Relaxed crystal structures

Hf6GaSb2 (P-62m), relaxed in PBEsol:
{"group": "P-62m", "cell": {"a": 7.477, "c": 3.827}, "sites": [["Hf", "3f", 0.3998, 0, 0], ["Hf", "3g", 0.7551, 0, 0.5], ["Ga", "1a", 0, 0, 0], ["Sb", "2d", "1/3", "2/3", 0.5]]}
